Relaxed structures: Ibam SiSe2(010) on Ia-3d Y3Al5O12(100)

4 cells of SiSe2(010) on 1 of Y3Al5O12(100), with [100] along [001]; the film is strained by +2.4% and −0.3% in the plane and +0.1% along its normal. The learned potential PET-MAD placed the film on the substrate, for up to three pairs of terminations. DFT then relaxed up to 6 Å on each side of the interface, with the rest of the substrate held and the rest of the film rigid, and the same atoms of each slab alone.

The interface (70 Al, 168 O, 64 Se, 32 Si and 42 Y atoms), relaxed in r2SCAN+rVV10:
376
Lattice="11.9803 0 0 0 11.9803 0 0 0 53.76" pbc="T T F"
O 3.439 8.163 6.808
Y 3.051 6.218 7.089
O 6.467 0.231 7.348
O 0.71 5.678 7.395
O 5.258 6.114 7.455
Al 8.243 7.058 7.464
O 7.055 8.278 7.728
O 9.736 7.795 7.904
O 8.181 5.45 8.007
O 1.259 9.338 7.99
O 10.672 3.393 8.054
O 4.756 2.677 8.15
O 2.216 1.452 8.302
Al 3.095 9.035 8.287
Al 6.03 1.472 8.418
O 3.797 10.694 8.401
Al 11.917 4.566 8.529
Y 6.052 10.543 8.485
Al 5.759 7.373 8.564
Y 0.175 7.465 8.55
Y 0.064 1.6 8.74
Y 5.931 4.468 8.668
O 7.38 2.679 8.835
Al 9.174 2.773 8.811
Al 3.051 2.941 8.813
O 3.469 4.728 8.929
O 9.759 1.133 8.976
O 2.385 7.197 9.026
Al 9.351 9.175 8.979
O 8.444 10.629 9.013
O 1.111 3.478 9.297
O 4.723 8.543 9.302
Al 0.687 10.15 9.373
O 11.034 9.409 9.503
O 5.476 0.472 9.831
O 11.26 5.708 9.767
O 0.582 11.776 9.846
Y 3.119 0.079 9.876
O 6.52 6.376 9.871
Al 9.02 11.941 10.026
Al 2.938 5.939 10.105
Y 8.964 5.95 10.123
O 9.313 3.623 10.428
O 8.681 8.306 10.429
O 2.216 9.74 10.389
O 3.353 2.392 10.506
O 5.647 4.16 11.003
O 6.375 10.197 10.997
O 11.594 1.82 11.052
O 0.379 7.727 11.086
O 7.821 0.639 11.206
O 1.749 5.366 11.282
O 4.16 6.527 11.251
O 10.181 11.38 11.277
Y 4.468 9.026 11.513
Al 5.993 0 11.561
Al 10.475 3.022 11.648
Al 5.955 6.003 11.606
Al 11.968 5.985 11.613
Al 7.481 8.982 11.612
Al 0 0.039 11.654
Y 1.491 2.988 11.656
Al 4.508 2.977 11.665
Y 7.472 2.958 11.675
Al 1.444 8.953 11.742
Y 10.499 8.947 11.754
O 4.196 11.361 11.947
O 1.763 0.623 12.025
O 7.78 5.383 11.981
O 10.187 6.591 12.002
O 11.581 4.232 12.246
O 6.319 7.794 12.226
O 5.641 1.784 12.286
O 0.322 10.181 12.305
O 9.354 2.389 12.839
O 3.363 3.601 12.839
O 2.627 8.379 12.839
O 8.617 9.591 12.839
Al 2.995 0 13.124
Y 8.985 0 13.124
Y 2.995 5.99 13.124
Al 8.985 5.99 13.124
O 11.374 0.368 13.409
O 5.384 5.622 13.409
O 0.606 6.359 13.409
O 6.596 11.612 13.409
O 1.213 2.627 14.016
O 7.203 3.363 14.016
O 10.768 8.617 14.016
O 4.777 9.354 14.016
O 3.601 1.213 14.253
O 9.591 4.777 14.253
O 8.379 7.203 14.253
O 2.389 10.768 14.253
Al 0 1.498 14.622
Y 5.99 1.498 14.622
Al 2.995 2.995 14.622
Al 8.985 2.995 14.622
Y 0 4.493 14.622
Al 5.99 4.493 14.622
Al 0 7.488 14.622
Y 5.99 7.488 14.622
Al 2.995 8.985 14.622
Al 8.985 8.985 14.622
Y 0 10.483 14.622
Al 5.99 10.483 14.622
O 8.379 1.213 14.99
O 2.389 4.777 14.99
O 3.601 7.203 14.99
O 9.591 10.768 14.99
O 10.768 2.627 15.228
O 4.777 3.363 15.228
O 1.213 8.617 15.228
O 7.203 9.354 15.228
O 0.606 0.368 15.834
O 6.596 5.622 15.834
O 11.374 6.359 15.834
O 5.384 11.612 15.834
Y 2.995 0 16.119
Al 8.985 0 16.119
Al 2.995 5.99 16.119
Y 8.985 5.99 16.119
O 2.627 2.389 16.404
O 8.617 3.601 16.404
O 9.354 8.379 16.404
O 3.363 9.591 16.404
O 6.359 1.782 17.011
O 0.368 4.208 17.011
O 5.622 7.772 17.011
O 11.612 10.198 17.011
O 10.198 0.606 17.248
O 4.208 5.384 17.248
O 1.782 6.596 17.248
O 7.772 11.374 17.248
Al 0 0 17.617
Al 5.99 0 17.617
Al 1.498 2.995 17.617
Y 4.493 2.995 17.617
Al 7.488 2.995 17.617
Y 10.483 2.995 17.617
Al 0 5.99 17.617
Al 5.99 5.99 17.617
Y 1.498 8.985 17.617
Al 4.493 8.985 17.617
Y 7.488 8.985 17.617
Al 10.483 8.985 17.617
O 4.208 0.606 17.985
O 10.198 5.384 17.985
O 7.772 6.596 17.985
O 1.782 11.374 17.985
O 0.368 1.782 18.223
O 6.359 4.208 18.223
O 11.612 7.772 18.223
O 5.622 10.198 18.223
O 8.617 2.389 18.829
O 2.627 3.601 18.829
O 3.363 8.379 18.829
O 9.354 9.591 18.829
Al 2.995 0 19.114
Y 8.985 0 19.114
Y 2.995 5.99 19.114
Al 8.985 5.99 19.114
O 6.596 0.368 19.399
O 0.606 5.622 19.399
O 5.384 6.359 19.399
O 11.374 11.612 19.399
O 4.777 2.627 20.006
O 10.768 3.363 20.006
O 7.203 8.617 20.006
O 1.213 9.354 20.006
O 2.389 1.213 20.243
O 8.379 4.777 20.243
O 9.591 7.203 20.243
O 3.601 10.768 20.243
Y 0 1.498 20.612
Al 5.99 1.498 20.612
Al 2.995 2.995 20.612
Al 8.985 2.995 20.612
Al 0 4.493 20.612
Y 5.99 4.493 20.612
Y 0 7.488 20.612
Al 5.99 7.488 20.612
Al 2.995 8.985 20.612
Al 8.985 8.985 20.612
Al 0 10.483 20.612
Y 5.99 10.483 20.612
O 9.591 1.213 20.98
O 3.601 4.777 20.98
O 2.389 7.203 20.98
O 8.379 10.768 20.98
O 7.203 2.627 21.218
O 1.213 3.363 21.218
O 4.777 8.617 21.218
O 10.768 9.354 21.218
O 5.384 0.368 21.825
O 11.374 5.622 21.825
O 6.596 6.359 21.825
O 0.606 11.612 21.825
Y 2.995 0 22.109
Al 8.985 0 22.109
Al 2.995 5.99 22.109
Y 8.985 5.99 22.109
O 3.363 2.389 22.394
O 9.354 3.601 22.394
O 8.617 8.379 22.394
O 2.627 9.591 22.394
O 5.64 4.205 22.949
O 11.636 1.767 23.029
O 0.343 7.767 22.97
O 6.351 10.197 22.992
O 7.771 0.606 23.226
O 1.772 5.381 23.244
O 4.206 6.591 23.25
O 10.213 11.403 23.255
Al 5.97 0 23.595
Y 1.517 3.036 23.581
Al 4.509 3.015 23.557
Y 7.475 2.996 23.569
Al 10.497 2.991 23.566
Al 0.021 5.99 23.618
Al 5.966 5.989 23.614
Y 10.462 8.949 23.639
Al 1.478 8.966 23.555
Y 4.488 8.977 23.588
Al 7.492 8.999 23.625
Al 0.035 11.946 23.589
O 7.773 5.353 23.949
O 1.774 0.562 24.013
O 10.203 6.556 23.982
O 4.184 11.417 23.997
O 5.627 1.809 24.185
O 11.599 4.183 24.25
O 6.344 7.795 24.224
O 0.358 10.169 24.209
O 3.379 3.645 24.723
O 2.616 8.363 24.725
O 9.374 2.306 24.75
O 8.651 9.652 24.792
Al 8.974 5.937 25.103
Y 8.965 11.923 25.102
Al 2.987 0.003 25.231
Y 3.009 6.001 25.333
O 6.595 11.668 25.341
O 5.42 5.599 25.381
O 0.582 6.378 25.392
O 11.363 0.236 25.502
O 1.238 2.495 25.977
O 7.208 3.354 26.011
O 8.438 7.233 26.119
O 10.787 8.688 26.059
O 4.678 9.596 26.058
O 3.631 1.29 26.252
O 9.47 4.719 26.301
O 2.297 10.734 26.28
Al 11.829 1.619 26.373
Al 9.003 2.94 26.409
Al 3.086 3.065 26.414
Al 2.955 8.957 26.405
Y 5.862 1.572 26.511
Y 0.138 10.359 26.549
Y 0.028 4.537 26.615
Y 5.982 7.488 26.567
Al 6.039 10.531 26.579
Al 6.038 4.551 26.672
Al 11.959 7.461 26.664
Al 8.925 8.983 26.732
O 2.231 4.587 26.909
O 3.776 7.396 26.874
O 7.142 9.295 27.001
O 8.316 1.352 27.09
O 10.694 2.632 27.116
O 4.764 3.421 27.128
O 1.277 8.561 27.117
O 9.315 10.833 27.124
O 6.763 5.7 27.786
O 11.28 6.285 27.762
O 6.33 11.714 27.915
Al 8.107 11.815 27.934
Y 9.026 6.286 28.059
O 9.204 8.289 28.393
Se 1.568 0.684 28.926
Se 2.262 6.595 29.33
Se 11.375 9.516 29.686
Se 6.199 2.783 29.848
Se 11.523 3.842 29.785
Se 5.95 8.537 29.968
Se 8.63 11.655 30.388
Si 0.829 11.099 30.523
Si 0.859 2.167 30.584
Si 1.091 8.125 30.555
Si 1.158 5.204 30.736
Se 8.753 5.717 30.955
Si 7.09 1.223 31.245
Si 7.01 10.132 31.183
Si 7.125 4.174 31.417
Si 7.057 7.196 31.443
Se 2.46 9.777 31.404
Se 2.442 3.481 31.593
Se 11.927 0.636 32.013
Se 0.164 6.724 32.135
Se 5.582 11.697 32.058
Se 5.594 5.642 32.297
Se 8.156 2.597 32.718
Se 8.118 8.808 32.669
Se 5.199 2.922 34.822
Se 11.19 2.922 34.822
Se 2.679 5.899 34.824
Se 8.669 5.899 34.824
Se 5.199 8.912 34.822
Se 11.19 8.912 34.822
Se 2.679 11.889 34.824
Se 8.669 11.889 34.824
Si 3.938 1.415 36.006
Si 9.928 1.415 36.006
Si 3.94 4.409 36.027
Si 9.931 4.409 36.027
Si 3.938 7.406 36.006
Si 9.928 7.406 36.006
Si 3.94 10.399 36.027
Si 9.931 10.399 36.027
Se 2.681 2.905 37.21
Se 8.671 2.905 37.21
Se 5.196 5.919 37.211
Se 11.186 5.919 37.211
Se 2.681 8.895 37.21
Se 8.671 8.895 37.21
Se 5.196 11.909 37.211
Se 11.186 11.909 37.211
Se 5.674 2.904 39.649
Se 11.664 2.904 39.649
Se 2.204 5.917 39.647
Se 8.195 5.917 39.647
Se 5.674 8.894 39.649
Se 11.664 8.894 39.649
Se 2.204 11.908 39.647
Se 8.195 11.908 39.647
Si 0.943 4.411 40.831
Si 6.933 4.411 40.831
Si 0.943 10.401 40.831
Si 6.933 10.401 40.831
Si 0.945 1.414 40.852
Si 6.935 1.414 40.852
Si 0.945 7.404 40.852
Si 6.935 7.404 40.852
Se 2.201 2.924 42.036
Se 8.191 2.924 42.036
Se 5.676 5.9 42.035
Se 11.666 5.9 42.035
Se 2.201 8.914 42.036
Se 8.191 8.914 42.036
Se 5.676 11.89 42.035
Se 11.666 11.89 42.035
Se 5.197 2.897 44.512
Se 11.187 2.897 44.512
Se 2.68 5.893 44.507
Se 8.671 5.893 44.507
Se 5.197 8.888 44.512
Se 11.187 8.888 44.512
Se 2.68 11.883 44.507
Se 8.671 11.883 44.507
Si 3.935 1.401 45.703
Si 9.925 1.401 45.703
Si 3.936 4.394 45.703
Si 9.926 4.394 45.703
Si 3.935 7.391 45.703
Si 9.925 7.391 45.703
Si 3.936 10.385 45.703
Si 9.926 10.385 45.703
Se 2.695 2.9 46.91
Se 8.685 2.9 46.91
Se 5.17 5.894 46.914
Se 11.16 5.894 46.914
Se 2.695 8.89 46.91
Se 8.685 8.89 46.91
Se 5.17 11.884 46.914
Se 11.16 11.884 46.914

The strained slab of Ibam SiSe2(010) alone (64 Se and 32 Si atoms), relaxed in r2SCAN+rVV10:
96
Lattice="11.9803 0 0 0 11.9803 0 0 0 30.24" pbc="T T F"
Se 2.14 0.181 6.621
Se 5.651 2.502 6.626
Se 11.634 3.175 6.628
Se 8.137 5.498 6.628
Se 2.141 6.171 6.621
Se 5.65 8.494 6.628
Se 11.636 9.166 6.628
Se 8.139 11.489 6.626
Si 6.894 1.006 7.828
Si 0.9 1.676 7.829
Si 6.895 3.998 7.83
Si 0.901 4.669 7.827
Si 6.892 6.997 7.832
Si 0.901 7.667 7.828
Si 6.898 9.99 7.829
Si 0.902 10.66 7.829
Se 11.624 0.179 9.021
Se 8.156 2.501 9.018
Se 2.166 3.175 9.015
Se 5.635 5.496 9.021
Se 11.626 6.17 9.022
Se 8.158 8.492 9.02
Se 2.167 9.165 9.016
Se 5.636 11.487 9.019
Se 5.16 2.851 11.527
Se 11.15 2.851 11.527
Se 2.64 5.827 11.528
Se 8.63 5.827 11.528
Se 5.16 8.841 11.527
Se 11.15 8.841 11.527
Se 2.64 11.818 11.528
Se 8.63 11.818 11.528
Si 3.898 1.344 12.711
Si 9.889 1.344 12.711
Si 3.901 4.338 12.732
Si 9.891 4.338 12.732
Si 3.898 7.334 12.711
Si 9.889 7.334 12.711
Si 3.901 10.328 12.732
Si 9.891 10.328 12.732
Se 2.641 2.833 13.915
Se 8.632 2.833 13.915
Se 5.157 5.848 13.916
Se 11.147 5.848 13.916
Se 2.641 8.824 13.915
Se 8.632 8.824 13.915
Se 5.157 11.838 13.916
Se 11.147 11.838 13.916
Se 5.635 2.832 16.353
Se 11.625 2.832 16.353
Se 2.165 5.846 16.352
Se 8.155 5.846 16.352
Se 5.635 8.822 16.353
Se 11.625 8.822 16.353
Se 2.165 11.836 16.352
Se 8.155 11.836 16.352
Si 0.903 4.339 17.536
Si 6.893 4.339 17.536
Si 0.903 10.329 17.536
Si 6.893 10.329 17.536
Si 0.906 1.343 17.556
Si 6.896 1.343 17.556
Si 0.906 7.333 17.556
Si 6.896 7.333 17.556
Se 2.162 2.853 18.741
Se 8.152 2.853 18.741
Se 5.636 5.829 18.74
Se 11.627 5.829 18.74
Se 2.162 8.843 18.741
Se 8.152 8.843 18.741
Se 5.636 11.819 18.74
Se 11.627 11.819 18.74
Se 5.158 2.826 21.217
Se 11.148 2.826 21.217
Se 2.641 5.821 21.212
Se 8.631 5.821 21.212
Se 5.158 8.816 21.217
Se 11.148 8.816 21.217
Se 2.641 11.811 21.212
Se 8.631 11.811 21.212
Si 3.896 1.329 22.408
Si 9.886 1.329 22.408
Si 3.897 4.323 22.408
Si 9.887 4.323 22.408
Si 3.896 7.32 22.408
Si 9.886 7.32 22.408
Si 3.897 10.313 22.408
Si 9.887 10.313 22.408
Se 2.656 2.828 23.615
Se 8.646 2.828 23.615
Se 5.13 5.822 23.619
Se 11.12 5.822 23.619
Se 2.656 8.818 23.615
Se 8.646 8.818 23.615
Se 5.13 11.812 23.619
Se 11.12 11.812 23.619
